Relaxed structures: P63/mmc Ru(10-11) on P63/mmc V2GaC(0001)

4 cells of Ru(10-11) on 7 of V2GaC(0001), with [11-2-3] along [1-100]; the film is strained by +0.9% and −3.0% in the plane and +0.9% along its normal. The learned potential PET-MAD placed the film on the substrate, for up to three pairs of terminations. DFT then relaxed up to 6 Å on each side of the interface, with the rest of the substrate held and the rest of the film rigid, and the same atoms of each slab alone.

The interface (C14Ga14Ru48V28), relaxed in r2SCAN+rVV10:
104
Lattice="0 5.0438 0 -10.1921 -2.5219 0 0 0 38.4" pbc="T T F"
Ga -7.279 -0.835 7.609
Ga -4.367 -0.835 7.609
Ga -8.735 1.687 7.609
Ga -5.823 1.687 7.609
Ga -2.911 1.687 7.609
Ga 0.001 1.686 7.609
Ga -1.455 4.208 7.609
V -8.736 -1.679 9.694
V -7.28 0.843 9.694
V -4.368 0.843 9.694
V -1.456 0.843 9.694
V -5.824 3.365 9.694
V -2.912 3.365 9.694
V 0 3.365 9.694
C -8.738 0.003 10.795
C -5.826 0.003 10.795
C -2.914 0.003 10.795
C -0.002 0.003 10.795
C -7.282 2.525 10.795
C -4.37 2.525 10.795
C -1.458 2.525 10.795
V -7.281 -0.838 11.897
V -4.369 -0.838 11.897
V -8.737 1.684 11.897
V -5.825 1.684 11.897
V -2.913 1.684 11.897
V -0.001 1.684 11.897
V -1.457 4.206 11.897
Ga -8.732 -1.682 13.981
Ga -7.27 0.844 13.976
Ga -1.461 0.838 13.981
Ga -4.366 0.851 13.98
Ga -5.82 3.375 13.981
Ga -2.92 3.371 13.979
Ga -0.003 3.357 13.978
V -10.188 -0.855 16.067
V -7.269 -0.826 16.073
V -4.364 -0.813 16.086
V -8.731 1.65 16.061
V -5.816 1.699 16.08
V -2.911 1.696 16.08
V -1.464 4.183 16.077
C -7.257 2.52 17.147
C -8.74 -0.017 17.188
C -5.833 0.044 17.191
C -2.917 0.016 17.185
C -10.187 2.469 17.157
C -1.464 2.512 17.173
C -4.358 2.559 17.171
V -8.753 -1.731 18.248
V -1.435 0.806 18.257
V -7.317 0.874 18.329
V -4.364 0.897 18.311
V -0.028 3.308 18.344
V -5.822 3.423 18.305
V -2.919 3.396 18.362
Ru -9.774 -1.266 20.318
Ru -2.097 1.858 20.335
Ru -7.187 3.109 20.308
Ru -4.621 2.453 20.354
Ru -9.021 1.29 20.53
Ru -1.382 4.393 20.509
Ru -3.94 -0.067 20.569
Ru -6.465 0.604 20.587
Ru -5.602 -1.143 22.319
Ru -8.154 -0.496 22.291
Ru -0.518 2.66 22.314
Ru -3.062 3.261 22.34
Ru -10.015 -2.41 22.642
Ru -2.379 0.73 22.64
Ru -4.916 1.371 22.694
Ru -7.462 1.998 22.667
Ru -4.034 -0.389 24.396
Ru -6.587 0.251 24.394
Ru -9.132 0.893 24.396
Ru -1.483 4.044 24.392
Ru -8.453 -1.619 24.713
Ru -0.805 1.531 24.718
Ru -3.354 2.147 24.716
Ru -5.908 2.789 24.715
Ru -2.478 0.405 26.443
Ru -5.026 1.036 26.443
Ru -7.574 1.667 26.443
Ru -10.122 2.297 26.443
Ru -6.884 -0.839 26.766
Ru -9.432 -0.208 26.766
Ru -1.788 2.944 26.766
Ru -4.336 3.574 26.766
Ru -8.555 -1.962 28.538
Ru -0.911 1.19 28.538
Ru -3.459 1.821 28.538
Ru -6.007 2.451 28.538
Ru -2.764 -0.677 28.831
Ru -5.312 -0.047 28.831
Ru -7.861 0.584 28.831
Ru -0.216 3.736 28.831
Ru -7.003 -1.217 30.535
Ru -9.551 -0.586 30.535
Ru -1.907 2.566 30.535
Ru -4.455 3.197 30.535
Ru -1.203 0.075 30.801
Ru -3.751 0.706 30.801
Ru -6.299 1.336 30.801
Ru -8.847 1.967 30.801

The strained slab of P63/mmc Ru(10-11) alone (Ru48), relaxed in r2SCAN+rVV10:
48
Lattice="0 5.0438 0 -10.1921 -2.5219 0 0 0 24" pbc="T T F"
Ru -9.702 -1.33 6.781
Ru -2.058 1.823 6.781
Ru -4.606 2.453 6.781
Ru -7.154 3.083 6.781
Ru -3.892 -0.03 7.056
Ru -6.44 0.6 7.056
Ru -8.988 1.231 7.056
Ru -1.344 4.383 7.056
Ru -5.584 -1.181 8.739
Ru -8.132 -0.55 8.739
Ru -0.488 2.602 8.739
Ru -3.036 3.232 8.739
Ru -9.987 -2.418 9.037
Ru -2.342 0.734 9.037
Ru -4.891 1.365 9.037
Ru -7.438 1.995 9.037
Ru -4.003 -0.38 10.815
Ru -6.551 0.25 10.815
Ru -9.099 0.881 10.815
Ru -1.455 4.033 10.815
Ru -8.418 -1.63 11.14
Ru -0.774 1.522 11.14
Ru -3.322 2.153 11.14
Ru -5.87 2.783 11.14
Ru -2.446 0.398 12.86
Ru -4.994 1.029 12.86
Ru -7.542 1.659 12.86
Ru -10.09 2.29 12.86
Ru -6.853 -0.846 13.183
Ru -9.4 -0.216 13.183
Ru -1.756 2.937 13.183
Ru -4.304 3.567 13.183
Ru -8.523 -1.969 14.955
Ru -0.879 1.183 14.955
Ru -3.427 1.814 14.955
Ru -5.975 2.444 14.955
Ru -5.28 -0.054 15.248
Ru -7.828 0.577 15.248
Ru -0.184 3.729 15.248
Ru -2.732 4.36 15.248
Ru -6.971 -1.224 16.952
Ru -9.519 -0.593 16.952
Ru -1.875 2.559 16.952
Ru -4.423 3.189 16.952
Ru -1.171 0.068 17.218
Ru -3.719 0.699 17.218
Ru -6.267 1.329 17.218
Ru -8.815 1.96 17.218
